Relaxed structures: P-6m2 MoP(0001) on 4H SiC(0001)A

4 cells of MoP(0001) on 4 of SiC(0001)A, with [2-1-10] along [11-20]; the film is strained by −4.8% and −4.8% in the plane and +2.9% along its normal. The learned potential PET-MAD placed the film on the substrate, for up to three pairs of terminations. DFT then relaxed up to 6 Å on each side of the interface, with the rest of the substrate held and the rest of the film rigid, and the same atoms of each slab alone.

The interface (40 C, 16 Mo, 16 P and 40 Si atoms), relaxed in r2SCAN+rVV10:
112
Lattice="6.1479 0 0 -3.074 5.3243 0 0 0 50.4" pbc="T T F"
Si 3.072 1.773 6.555
C 1.629 0.942 7.483
C 4.512 0.941 7.481
C 3.071 3.441 7.478
C -0.004 3.549 7.616
Si 3.071 5.324 7.827
Si -1.455 2.71 8.175
Si 1.448 2.712 8.174
Si -0.003 5.225 8.175
C 3.073 5.324 9.882
C 3.073 0.009 10.054
C 1.545 2.656 10.052
C 4.6 2.656 10.052
Si -0.001 1.761 10.619
Si -1.55 4.443 10.619
Si 1.548 4.443 10.619
Si 3.073 1.773 10.652
C 0 1.775 12.522
C 3.074 1.775 12.522
C -1.537 4.437 12.522
C 1.537 4.437 12.522
Si 0 0 13.145
Si 3.074 0 13.145
Si -1.537 2.662 13.145
Si 1.537 2.662 13.145
C 0 0 15.031
C 3.074 0 15.031
C -1.537 2.662 15.031
C 1.537 2.662 15.031
Si 1.537 0.887 15.661
Si 4.611 0.887 15.661
Si 0 3.549 15.661
Si 3.074 3.549 15.661
C 1.537 0.887 17.553
C 4.611 0.887 17.553
C 0 3.549 17.553
C 3.074 3.549 17.553
Si 0 0 18.176
Si 3.074 0 18.176
Si -1.537 2.662 18.176
Si 1.537 2.662 18.176
C 0 0 20.062
C 3.074 0 20.062
C -1.537 2.662 20.062
C 1.537 2.662 20.062
Si 0 1.775 20.693
Si 3.074 1.775 20.693
Si -1.537 4.437 20.693
Si 1.537 4.437 20.693
C 0 1.775 22.585
C 3.074 1.775 22.585
C -1.537 4.437 22.585
C 1.537 4.437 22.585
Si 0 0 23.208
Si 3.074 0 23.208
Si -1.537 2.662 23.208
Si 1.537 2.662 23.208
C 0 0 25.093
C 3.074 0 25.093
C -1.537 2.662 25.093
C 1.537 2.662 25.093
Si 1.537 0.887 25.742
Si 4.611 0.883 25.718
Si 0.004 3.552 25.718
Si 3.07 3.552 25.719
C 1.537 0.887 27.641
C 4.611 0.883 27.61
C 0.004 3.551 27.61
C 3.072 3.55 27.61
Si -1.536 2.661 28.171
Si 1.538 2.685 28.272
Si 0.02 5.312 28.272
Si 3.054 5.311 28.272
C 3.073 0 30.132
C -1.536 2.661 30.064
C 1.538 2.663 30.134
C 3.073 5.322 30.134
Si 0.018 1.764 30.562
Si 3.059 1.764 30.562
Si -1.536 4.454 30.562
Mo -1.535 2.66 32.444
Mo 1.538 2.692 32.394
Mo 0.021 5.311 32.394
Mo 3.049 5.307 32.394
P 1.534 0.888 33.964
P 4.608 0.876 34.012
P 0.008 3.557 34.012
P 3.064 3.554 34.012
Mo 0.001 0.001 35.68
Mo 3.069 0.002 35.68
Mo 1.536 2.659 35.68
Mo 4.608 2.663 35.69
P 1.536 0.887 37.316
P 4.61 0.887 37.315
P -0.001 3.549 37.315
P 3.073 3.549 37.316
Mo 3.073 0 38.958
Mo 6.147 0 38.958
Mo 1.536 2.662 38.958
Mo 4.61 2.662 38.958
P 1.536 0.887 40.613
P 4.61 0.887 40.613
P -0.001 3.549 40.613
P 3.073 3.549 40.613
Mo 1.537 2.66 42.222
Mo 4.611 2.66 42.222
Mo 0 5.322 42.222
Mo 3.074 5.322 42.222
P 1.536 0.888 43.903
P 4.61 0.888 43.903
P -0.001 3.55 43.903
P 3.073 3.55 43.903

The strained slab of P-6m2 MoP(0001) alone (16 Mo and 16 P atoms), relaxed in r2SCAN+rVV10:
32
Lattice="6.1479 0 0 -3.074 5.3243 0 0 0 25.6" pbc="T T F"
Mo -1.533 2.655 7.073
Mo 1.541 2.655 7.073
Mo -3.07 5.317 7.073
Mo 0.004 5.317 7.073
P 1.541 0.88 8.544
P 4.615 0.88 8.544
P 0.004 3.542 8.544
P 3.078 3.542 8.544
Mo 1.538 2.656 10.255
Mo 4.612 2.656 10.255
Mo 0.001 5.318 10.255
Mo 3.075 5.318 10.255
P 1.538 0.881 11.884
P 4.612 0.881 11.884
P 0.001 3.543 11.884
P 3.075 3.543 11.884
Mo 1.54 2.655 13.537
Mo 4.614 2.655 13.537
Mo 0.003 5.317 13.537
Mo 3.076 5.317 13.537
P 1.54 0.88 15.191
P 4.614 0.88 15.191
P 0.003 3.543 15.191
P 3.077 3.543 15.191
Mo 1.541 2.653 16.8
Mo 4.615 2.653 16.8
Mo 0.004 5.316 16.8
Mo 3.078 5.316 16.8
P 1.54 0.881 18.481
P 4.614 0.881 18.481
P 0.003 3.543 18.481
P 3.076 3.543 18.481

The interface (40 C, 16 Mo, 16 P and 40 Si atoms), relaxed in r2SCAN+rVV10:
112
Lattice="6.1479 0 0 -3.074 5.3243 0 0 0 50.4" pbc="T T F"
C 1.532 0.915 6.857
C 0.015 3.538 6.867
C 3.045 3.537 6.862
Si 1.531 2.664 7.288
Si -1.545 2.845 7.362
Si -2.903 5.225 7.372
Si -0.171 5.233 7.364
C 3.09 0.01 9.272
C 6.129 0.01 9.274
C 4.609 2.639 9.273
C 1.536 2.662 9.278
Si 0.011 1.781 9.879
Si 3.061 1.78 9.88
Si -1.537 4.435 9.882
Si 1.536 4.423 9.879
C 0 1.775 11.775
C 3.074 1.775 11.775
C -1.537 4.437 11.775
C 1.537 4.437 11.775
Si 0 0 12.399
Si 3.074 0 12.399
Si -1.537 2.662 12.399
Si 1.537 2.662 12.399
C 0 0 14.284
C 3.074 0 14.284
C -1.537 2.662 14.284
C 1.537 2.662 14.284
Si 1.537 0.887 14.915
Si 4.611 0.887 14.915
Si 0 3.549 14.915
Si 3.074 3.549 14.915
C 1.537 0.887 16.807
C 4.611 0.887 16.807
C 0 3.549 16.807
C 3.074 3.549 16.807
Si 0 0 17.43
Si 3.074 0 17.43
Si -1.537 2.662 17.43
Si 1.537 2.662 17.43
C 0 0 19.316
C 3.074 0 19.316
C -1.537 2.662 19.316
C 1.537 2.662 19.316
Si 0 1.775 19.946
Si 3.074 1.775 19.946
Si -1.537 4.437 19.946
Si 1.537 4.437 19.946
C 0 1.775 21.838
C 3.074 1.775 21.838
C -1.537 4.437 21.838
C 1.537 4.437 21.838
Si 0 0 22.461
Si 3.074 0 22.461
Si -1.537 2.662 22.461
Si 1.537 2.662 22.461
C 0 0 24.347
C 3.074 0 24.347
C -1.537 2.662 24.347
C 1.537 2.662 24.347
Si 1.537 0.887 24.978
Si 4.611 0.887 24.978
Si 0 3.549 24.978
Si 3.074 3.549 24.978
C 3.075 3.549 26.844
C 1.544 0.883 26.89
C 4.604 0.881 26.885
C 0.002 3.558 26.885
Si 1.552 2.672 27.484
Si 4.599 2.669 27.471
Si 0.001 5.323 27.548
Si 3.073 5.306 27.483
C 4.599 2.669 29.333
C 1.552 2.679 29.357
C 3.066 5.303 29.357
C 3.072 0.002 29.508
Si 0 1.774 29.849
Si 3.077 1.812 30.08
Si -1.568 4.416 30.079
Si 1.56 4.423 30.118
C -0.002 1.775 31.62
Mo 4.417 2.776 32.187
Mo 0.084 5.277 32.269
Mo 1.682 2.555 32.443
Mo -2.904 5.255 32.444
P 4.668 0.86 33.927
P 0.054 3.517 33.927
P 1.677 0.809 33.995
P 3.16 3.501 34.077
Mo 0.103 5.267 35.648
Mo -1.414 2.593 35.651
Mo 1.603 2.599 35.655
Mo -2.985 5.301 35.655
P 1.635 0.832 37.287
P 4.704 0.831 37.291
P 0.097 3.501 37.291
P 3.169 3.497 37.278
Mo -1.442 2.609 38.926
Mo 1.632 2.609 38.926
Mo -2.979 5.271 38.926
Mo 0.095 5.271 38.926
P 1.633 0.834 40.58
P 4.706 0.834 40.58
P 0.096 3.496 40.58
P 3.169 3.496 40.58
Mo -1.44 2.607 42.189
Mo 1.634 2.607 42.189
Mo -2.977 5.269 42.189
Mo 0.097 5.269 42.189
P 1.632 0.835 43.87
P 4.706 0.835 43.87
P 0.095 3.497 43.87
P 3.169 3.497 43.87

The interface (40 C, 16 Mo, 16 P and 40 Si atoms), relaxed in r2SCAN+rVV10:
112
Lattice="6.1479 0 0 -3.074 5.3243 0 0 0 50.4" pbc="T T F"
C 0.018 0.01 6.841
C 3.049 0.013 6.846
C 1.536 2.64 6.849
Si 1.532 0.888 7.277
Si 0.149 3.639 7.347
Si 2.921 3.638 7.346
Si 4.608 0.702 7.35
C 1.536 0.887 9.265
C 4.61 0.903 9.259
C -0.016 3.542 9.259
C 3.088 3.54 9.258
Si 0.014 0.008 9.843
Si 3.058 0.009 9.844
Si 1.536 2.645 9.844
Si 4.611 2.661 9.852
C 0 0 11.743
C 3.074 0 11.743
C -1.537 2.662 11.743
C 1.537 2.662 11.743
Si 0 1.775 12.373
Si 3.074 1.775 12.373
Si -1.537 4.437 12.373
Si 1.537 4.437 12.373
C 0 1.775 14.265
C 3.074 1.775 14.265
C -1.537 4.437 14.265
C 1.537 4.437 14.265
Si 0 0 14.889
Si 3.074 0 14.889
Si -1.537 2.662 14.889
Si 1.537 2.662 14.889
C 0 0 16.774
C 3.074 0 16.774
C -1.537 2.662 16.774
C 1.537 2.662 16.774
Si 1.537 0.887 17.405
Si 4.611 0.887 17.405
Si 0 3.549 17.405
Si 3.074 3.549 17.405
C 1.537 0.887 19.297
C 4.611 0.887 19.297
C 0 3.549 19.297
C 3.074 3.549 19.297
Si 0 0 19.92
Si 3.074 0 19.92
Si -1.537 2.662 19.92
Si 1.537 2.662 19.92
C 0 0 21.806
C 3.074 0 21.806
C -1.537 2.662 21.806
C 1.537 2.662 21.806
Si 0 1.775 22.436
Si 3.074 1.775 22.436
Si -1.537 4.437 22.436
Si 1.537 4.437 22.436
C 0 1.775 24.328
C 3.074 1.775 24.328
C -1.537 4.437 24.328
C 1.537 4.437 24.328
Si 0 0 24.951
Si 3.074 0 24.951
Si -1.537 2.662 24.951
Si 1.537 2.662 24.951
C 3.079 0.008 26.839
C 6.136 0.006 26.842
C 1.538 2.662 26.846
C 4.607 2.655 26.841
Si -0.014 3.559 27.44
Si 1.532 0.871 27.456
Si 4.608 0.89 27.508
Si 3.086 3.562 27.461
C 1.524 0.867 29.335
C -0.016 3.561 29.303
C 3.086 3.57 29.346
C 4.601 0.895 29.476
Si 1.529 2.664 29.82
Si -1.53 2.703 30.063
Si -3.062 5.321 30.096
Si -0.036 5.304 30.061
C 1.504 2.664 31.59
Mo -0.206 3.683 32.224
Mo 4.659 0.866 32.293
Mo 1.688 0.841 32.44
Mo 3.174 3.467 32.437
P 0.032 1.769 33.928
P 1.557 4.425 33.931
P 3.181 1.725 33.996
P -1.491 4.407 34.08
Mo 1.594 0.886 35.656
Mo 4.68 0.853 35.651
Mo 0.084 3.504 35.655
Mo 3.105 3.51 35.657
P 0.059 1.742 37.293
P 3.139 1.743 37.291
P -1.478 4.408 37.281
P 1.598 4.411 37.293
Mo 1.597 0.858 38.929
Mo 4.671 0.858 38.929
Mo 0.06 3.52 38.929
Mo 3.134 3.52 38.929
P 0.061 1.745 40.583
P 3.135 1.745 40.583
P -1.476 4.407 40.583
P 1.598 4.407 40.583
Mo 1.599 0.856 42.192
Mo 4.673 0.856 42.192
Mo 0.062 3.518 42.192
Mo 3.136 3.518 42.192
P 0.06 1.746 43.873
P 3.134 1.746 43.873
P -1.477 4.408 43.873
P 1.597 4.408 43.873
